Relaxed crystal structures

CuWO3 (R-3c), relaxed in r2SCAN:
{"group": "R-3c", "cell": {"a": 5.121, "c": 14.065}, "sites": [["Cu", "6a", 0, 0, 0.25], ["W", "6b", 0, 0, 0], ["O", "18e", 0.3913, 0, 0.25]]}

CuWO3 (C2/m), relaxed in r2SCAN:
{"group": "C2/m", "cell": {"a": 9.516, "b": 7.958, "c": 6.83, "beta": 88.74}, "sites": [["W", "4h", 0, 0.1576, 0.5], ["W", "4i", 0.2696, 0, 0.7208], ["O", "4i", 0.1652, 0, 0.4403], ["O", "8j", 0.1009, 0.1621, 0.7571], ["O", "8j", 0.1265, 0.3282, 0.382], ["O", "4i", 0.3294, 0, 0.9642], ["Cu", "4g", 0, 0.1579, 0], ["Cu", "4i", 0.2537, 0, 0.2028]]}

CuWO3 (P4mm), relaxed in r2SCAN:
{"group": "P4mm", "cell": {"a": 3.753, "c": 28.674}, "sites": [["Cu", "2c", 0.5, 0, 0], ["Cu", "1a", 0, 0, 0.0561], ["Cu", "1b", 0.5, 0.5, 0.0583], ["Cu", "2c", 0.5, 0, 0.1161], ["O", "1a", 0, 0, 0.1607], ["W", "1a", 0, 0, 0.2257], ["O", "2c", 0.5, 0, 0.2291], ["O", "1a", 0, 0, 0.2972], ["W", "1a", 0, 0, 0.3595], ["O", "2c", 0.5, 0, 0.3661], ["O", "1a", 0, 0, 0.4333], ["W", "1a", 0, 0, 0.4947], ["O", "2c", 0.5, 0, 0.5027], ["O", "1a", 0, 0, 0.5706], ["W", "1a", 0, 0, 0.6314], ["O", "2c", 0.5, 0, 0.6405], ["O", "1a", 0, 0, 0.7095], ["W", "1a", 0, 0, 0.7697], ["O", "2c", 0.5, 0, 0.7805], ["O", "1a", 0, 0, 0.8516], ["W", "1a", 0, 0, 0.9114], ["O", "2c", 0.5, 0, 0.9256]]}

CuWO3 (Cmmm), relaxed in r2SCAN:
{"group": "Cmmm", "cell": {"a": 3.746, "b": 55.597, "c": 3.774}, "sites": [["Cu", "2a", 0, 0, 0], ["Cu", "2c", 0.5, 0, 0.5], ["Cu", "4i", 0, 0.5302, 0], ["Cu", "4j", 0, 0.0304, 0.5], ["O", "4i", 0, 0.0516, 0], ["W", "4i", 0, 0.086, 0], ["O", "4i", 0, 0.5875, 0], ["O", "4j", 0, 0.0862, 0.5], ["O", "4i", 0, 0.1221, 0], ["W", "4i", 0, 0.1544, 0], ["O", "4i", 0, 0.6593, 0], ["O", "4j", 0, 0.1564, 0.5], ["O", "4i", 0, 0.1934, 0], ["W", "4i", 0, 0.2246, 0], ["O", "4i", 0, 0.7344, 0], ["O", "4j", 0, 0.2274, 0.5]]}

CuWO3 (Cmmm), no spin, relaxed in r2SCAN:
{"group": "Cmmm", "cell": {"a": 3.735, "b": 59.382, "c": 3.746}, "sites": [["Cu", "2b", 0.5, 0, 0], ["Cu", "2d", 0, 0, 0.5], ["Cu", "4i", 0, 0.0291, 0], ["Cu", "4j", 0, 0.5269, 0.5], ["O", "4i", 0, 0.0615, 0], ["W", "4i", 0, 0.091, 0], ["O", "4i", 0, 0.5954, 0], ["O", "4j", 0, 0.0952, 0.5], ["O", "4i", 0, 0.1287, 0], ["W", "4i", 0, 0.1578, 0], ["O", "4i", 0, 0.663, 0], ["O", "4j", 0, 0.1627, 0.5], ["O", "4i", 0, 0.1968, 0], ["W", "4i", 0, 0.2257, 0], ["O", "4i", 0, 0.7347, 0], ["O", "4j", 0, 0.2296, 0.5]]}

CuWO3 (P4mm), relaxed in r2SCAN:
{"group": "P4mm", "cell": {"a": 3.757, "c": 76.875}, "sites": [["Cu", "2c", 0.5, 0, 0], ["Cu", "1a", 0, 0, 0.021], ["Cu", "1b", 0.5, 0.5, 0.0213], ["Cu", "2c", 0.5, 0, 0.0427], ["Cu", "1a", 0, 0, 0.0639], ["Cu", "1b", 0.5, 0.5, 0.064], ["Cu", "2c", 0.5, 0, 0.0854], ["Cu", "1a", 0, 0, 0.1067], ["Cu", "1b", 0.5, 0.5, 0.1067], ["Cu", "2c", 0.5, 0, 0.1282], ["Cu", "1a", 0, 0, 0.15], ["Cu", "1b", 0.5, 0.5, 0.1487], ["O", "1a", 0, 0, 0.1744], ["W", "1a", 0, 0, 0.1975], ["O", "2c", 0.5, 0, 0.2], ["O", "1a", 0, 0, 0.2252], ["W", "1a", 0, 0, 0.2481], ["O", "2c", 0.5, 0, 0.2509], ["O", "1a", 0, 0, 0.2761], ["W", "1a", 0, 0, 0.299], ["O", "2c", 0.5, 0, 0.3018], ["O", "1a", 0, 0, 0.327], ["W", "1a", 0, 0, 0.3498], ["O", "2c", 0.5, 0, 0.3528], ["O", "1a", 0, 0, 0.378], ["W", "1a", 0, 0, 0.4008], ["O", "2c", 0.5, 0, 0.4038], ["O", "1a", 0, 0, 0.4291], ["W", "1a", 0, 0, 0.4519], ["O", "2c", 0.5, 0, 0.4549], ["O", "1a", 0, 0, 0.4802], ["W", "1a", 0, 0, 0.503], ["O", "2c", 0.5, 0, 0.506], ["O", "1a", 0, 0, 0.5314], ["W", "1a", 0, 0, 0.5541], ["O", "2c", 0.5, 0, 0.5572], ["O", "1a", 0, 0, 0.5826], ["W", "1a", 0, 0, 0.6053], ["O", "2c", 0.5, 0, 0.6084], ["O", "1a", 0, 0, 0.6338], ["W", "1a", 0, 0, 0.6565], ["O", "2c", 0.5, 0, 0.6597], ["O", "1a", 0, 0, 0.6851], ["W", "1a", 0, 0, 0.7078], ["O", "2c", 0.5, 0, 0.711], ["O", "1a", 0, 0, 0.7365], ["W", "1a", 0, 0, 0.7591], ["O", "2c", 0.5, 0, 0.7624], ["O", "1a", 0, 0, 0.788], ["W", "1a", 0, 0, 0.8106], ["O", "2c", 0.5, 0, 0.8139], ["O", "1a", 0, 0, 0.8396], ["W", "1a", 0, 0, 0.8621], ["O", "2c", 0.5, 0, 0.8657], ["O", "1a", 0, 0, 0.8917], ["W", "1a", 0, 0, 0.9141], ["O", "2c", 0.5, 0, 0.9182], ["O", "1a", 0, 0, 0.945], ["W", "1a", 0, 0, 0.9673], ["O", "2c", 0.5, 0, 0.9727]]}

CuWO3 (Cm), relaxed in r2SCAN:
{"group": "Cm", "cell": {"a": 5.34, "b": 5.339, "c": 75.72, "beta": 88.83}, "sites": [["Cu", "4b", 0.25, 0.25, 0], ["Cu", "2a", -0.0057, 0, 0.0212], ["Cu", "2a", 0.4921, 0, 0.0216], ["Cu", "4b", 0.2361, 0.2512, 0.0432], ["Cu", "2a", -0.0184, 0, 0.0647], ["Cu", "2a", 0.4766, 0, 0.0647], ["Cu", "4b", 0.2221, 0.2538, 0.0864], ["Cu", "2a", -0.0289, 0, 0.1079], ["Cu", "2a", 0.4591, 0, 0.108], ["Cu", "4b", 0.2082, 0.2586, 0.1296], ["Cu", "2a", -0.0507, 0, 0.1513], ["Cu", "2a", 0.4534, 0, 0.1514], ["O", "2a", 0.195, 0, 0.1704], ["W", "2a", 0.1881, 0, 0.1946], ["O", "4b", 0.4376, 0.25, 0.1962], ["O", "2a", 0.1805, 0, 0.2218], ["W", "2a", 0.1789, 0, 0.2453], ["O", "4b", 0.4236, 0.2498, 0.2477], ["O", "2a", 0.1622, 0, 0.2733], ["W", "2a", 0.1329, 0, 0.2965], ["O", "4b", 0.4109, 0.2461, 0.2992], ["O", "2a", 0.1519, 0, 0.3246], ["W", "2a", 0.1252, 0, 0.3478], ["O", "4b", 0.4022, 0.2462, 0.3505], ["O", "2a", 0.1425, 0, 0.3759], ["W", "2a", 0.1157, 0, 0.3992], ["O", "4b", 0.3929, 0.2461, 0.4019], ["O", "2a", 0.1332, 0, 0.4273], ["W", "2a", 0.1063, 0, 0.4506], ["O", "4b", 0.3837, 0.246, 0.4533], ["O", "2a", 0.1239, 0, 0.4787], ["W", "2a", 0.097, 0, 0.502], ["O", "4b", 0.3744, 0.246, 0.5047], ["O", "2a", 0.1146, 0, 0.5302], ["W", "2a", 0.0879, 0, 0.5534], ["O", "4b", 0.3652, 0.246, 0.5561], ["O", "2a", 0.1054, 0, 0.5816], ["W", "2a", 0.0788, 0, 0.6048], ["O", "4b", 0.356, 0.246, 0.6075], ["O", "2a", 0.0961, 0, 0.633], ["W", "2a", 0.0696, 0, 0.6562], ["O", "4b", 0.3467, 0.246, 0.659], ["O", "2a", 0.0866, 0, 0.6845], ["W", "2a", 0.0594, 0, 0.7077], ["O", "4b", 0.337, 0.2461, 0.7104], ["O", "2a", 0.0815, 0, 0.7359], ["W", "2a", 0.098, 0, 0.7591], ["O", "4b", 0.3183, 0.2539, 0.7619], ["O", "2a", 0.0583, 0, 0.7873], ["W", "2a", 0.0289, 0, 0.8105], ["O", "4b", 0.3067, 0.2461, 0.8133], ["O", "2a", 0.0498, 0, 0.8387], ["W", "2a", 0.0447, 0, 0.8619], ["O", "4b", 0.2932, 0.2499, 0.865], ["O", "2a", 0.035, 0, 0.8911], ["W", "2a", 0.0283, 0, 0.9139], ["O", "4b", 0.2772, 0.25, 0.9177], ["O", "2a", 0.0194, 0, 0.9445], ["W", "2a", 0.0123, 0, 0.9672], ["O", "4b", 0.2605, 0.2504, 0.9724]]}

CuWO3 (C2/m), no spin, relaxed in r2SCAN:
{"group": "C2/m", "cell": {"a": 3.747, "b": 57.349, "c": 3.757, "beta": 90.2}, "sites": [["Cu", "4i", 0.2651, 0, 0.7349], ["Cu", "8j", 0.2458, 0.0292, 0.2461], ["O", "4g", 0, 0.0562, 0], ["W", "4g", 0, 0.0876, 0], ["O", "4g", 0, 0.5909, 0], ["O", "4h", 0, 0.0907, 0.5], ["O", "4g", 0, 0.1251, 0], ["W", "4g", 0, 0.1555, 0], ["O", "4g", 0, 0.6605, 0], ["O", "4h", 0, 0.1601, 0.5], ["O", "4g", 0, 0.1951, 0], ["W", "4g", 0, 0.2251, 0], ["O", "4g", 0, 0.7344, 0], ["O", "4h", 0, 0.2288, 0.5]]}

CuWO3 (P-1), relaxed in r2SCAN:
{"group": "P-1", "cell": {"a": 3.766, "b": 3.768, "c": 75.68, "alpha": 89.98, "beta": 89.97, "gamma": 90.07}, "sites": [["W", "2i", 0.2499, -0.0002, 0.0188], ["O", "2i", 0.7499, -0.0001, 0.0119], ["O", "2i", 0.2499, 0.4998, 0.0159], ["O", "2i", 0.2498, -0.0004, 0.0415], ["W", "2i", 0.2497, -0.0005, 0.0718], ["O", "2i", 0.7497, -0.0006, 0.068], ["O", "2i", 0.2497, 0.4994, 0.0681], ["O", "2i", 0.2495, -0.0008, 0.0947], ["W", "2i", 0.2486, -0.002, 0.1239], ["O", "2i", 0.749, -0.0017, 0.1207], ["O", "2i", 0.2489, 0.4984, 0.1207], ["O", "2i", 0.2496, -0.0009, 0.1471], ["W", "2i", 0.273, 0.0234, 0.1755], ["O", "2i", 0.7527, -0.0045, 0.1726], ["O", "2i", 0.2462, 0.5023, 0.1726], ["O", "2i", 0.2546, 0.0043, 0.1987], ["W", "2i", 0.2266, -0.0245, 0.227], ["O", "2i", 0.7492, 0.0068, 0.2241], ["O", "2i", 0.2569, 0.4987, 0.2241], ["O", "2i", 0.247, -0.0035, 0.2502], ["W", "2i", 0.274, 0.0243, 0.2784], ["O", "2i", 0.7522, -0.0056, 0.2756], ["O", "2i", 0.2451, 0.5018, 0.2756], ["O", "2i", 0.2544, 0.0041, 0.3016], ["W", "2i", 0.2496, -0.003, 0.3297], ["O", "2i", 0.7515, 0.0004, 0.3272], ["O", "2i", 0.2514, 0.5006, 0.3272], ["O", "2i", 0.2513, 0.0007, 0.3532], ["W", "2i", 0.2514, 0.0015, 0.3806], ["O", "2i", 0.7513, 0.0012, 0.3788], ["O", "2i", 0.2513, 0.5011, 0.3789], ["O", "2i", 0.2508, 0.0007, 0.4047], ["Cu", "2i", 0.5012, 0.2535, 0.424], ["Cu", "2i", 0.0003, 0.7476, 0.424], ["Cu", "2i", 0.9916, 0.2576, 0.4457], ["Cu", "2i", 0.5095, 0.7432, 0.4457], ["Cu", "2i", 0.4936, 0.2453, 0.4675], ["Cu", "2i", 0.0071, 0.7552, 0.4675], ["Cu", "2i", -0.0057, 0.2514, 0.4891], ["Cu", "2i", 0.5059, 0.7488, 0.4891]]}

CuWO3 (P-4), relaxed in r2SCAN:
{"group": "P-4", "cell": {"a": 5.198, "c": 40.097}, "sites": [["W", "2g", 0, 0.5, 0.6609], ["W", "2g", 0, 0.5, 0.7595], ["W", "2g", 0, 0.5, 0.8585], ["W", "2g", 0, 0.5, 0.9579], ["W", "2g", 0, 0.5, 0.0573], ["W", "2g", 0, 0.5, 0.1567], ["W", "2g", 0, 0.5, 0.2561], ["W", "2g", 0, 0.5, 0.3541], ["O", "2g", 0, 0.5, 0.7036], ["O", "2g", 0, 0.5, 0.8025], ["O", "2g", 0, 0.5, 0.9017], ["O", "2g", 0, 0.5, 0.0012], ["O", "2g", 0, 0.5, 0.1007], ["O", "2g", 0, 0.5, 0.2003], ["O", "2g", 0, 0.5, 0.3006], ["O", "2g", 0, 0.5, 0.399], ["O", "4h", 0.2967, 0.2966, 0.0498], ["O", "4h", 0.2034, 0.7967, 0.0498], ["O", "4h", 0.2036, 0.2035, 0.1493], ["O", "4h", 0.2965, 0.7036, 0.1493], ["O", "4h", 0.2938, 0.2942, 0.249], ["O", "4h", 0.2058, 0.7938, 0.249], ["O", "4h", 0.2146, 0.2052, 0.3506], ["O", "4h", 0.2945, 0.714, 0.3504], ["Cu", "4h", 0.26, 0.5, 0.4349], ["Cu", "4h", 0.2532, 0, 0.4381], ["Cu", "4h", 0, 0.2537, 0.4788], ["Cu", "4h", 0.5, 0.2555, 0.4779]]}

CuWO3 (P-4), no spin, relaxed in r2SCAN:
{"group": "P-4", "cell": {"a": 5.194, "c": 20.71}, "sites": [["W", "2g", 0, 0.5, 0.7283], ["W", "2g", 0, 0.5, 0.9197], ["W", "2g", 0, 0.5, 0.1123], ["W", "2g", 0, 0.5, 0.3026], ["O", "2g", 0, 0.5, 0.8111], ["O", "2g", 0, 0.5, 0.0034], ["O", "2g", 0, 0.5, 0.1978], ["O", "2g", 0, 0.5, 0.3895], ["O", "4h", 0.2927, 0.2933, 0.0969], ["O", "4h", 0.2067, 0.7927, 0.0969], ["O", "4h", 0.2155, 0.2061, 0.2947], ["O", "4h", 0.2932, 0.7146, 0.2939], ["Cu", "4h", 0.2643, 0.4999, 0.4582], ["Cu", "4h", 0.259, 0.0001, 0.4627]]}

CuWO3 (P-62m), relaxed in r2SCAN:
{"group": "P-62m", "cell": {"a": 7.446, "c": 3.839}, "sites": [["W", "3f", 0.5075, 0, 0], ["O", "3g", 0.4912, 0, 0.5], ["O", "6j", 0.214, 0.4251, 0], ["Cu", "3g", 0.1814, 0, 0.5]]}

CuWO3 (P2/c), relaxed in r2SCAN:
{"group": "P2/c", "cell": {"a": 3.76, "b": 38.005, "c": 3.753, "beta": 90.14}, "sites": [["Cu", "4g", 0.2513, 0.0219, 0.4876], ["Cu", "4g", 0.2562, 0.065, 0.9955], ["W", "2e", 0, 0.5375, 0.25], ["W", "2e", 0, 0.6428, 0.25], ["W", "2e", 0, 0.7461, 0.25], ["W", "2e", 0, 0.8479, 0.25], ["O", "2e", 0, 0.1564, 0.25], ["O", "2e", 0, 0.2601, 0.25], ["O", "2e", 0, 0.3648, 0.25], ["O", "2e", 0, 0.4763, 0.25], ["O", "2e", 0, 0.5828, 0.25], ["O", "2e", 0, 0.6885, 0.25], ["O", "2e", 0, 0.7924, 0.25], ["O", "2e", 0, 0.8957, 0.25], ["O", "2f", 0.5, 0.5319, 0.25], ["O", "2f", 0.5, 0.6357, 0.25], ["O", "2f", 0.5, 0.7401, 0.25], ["O", "2f", 0.5, 0.8439, 0.25]]}
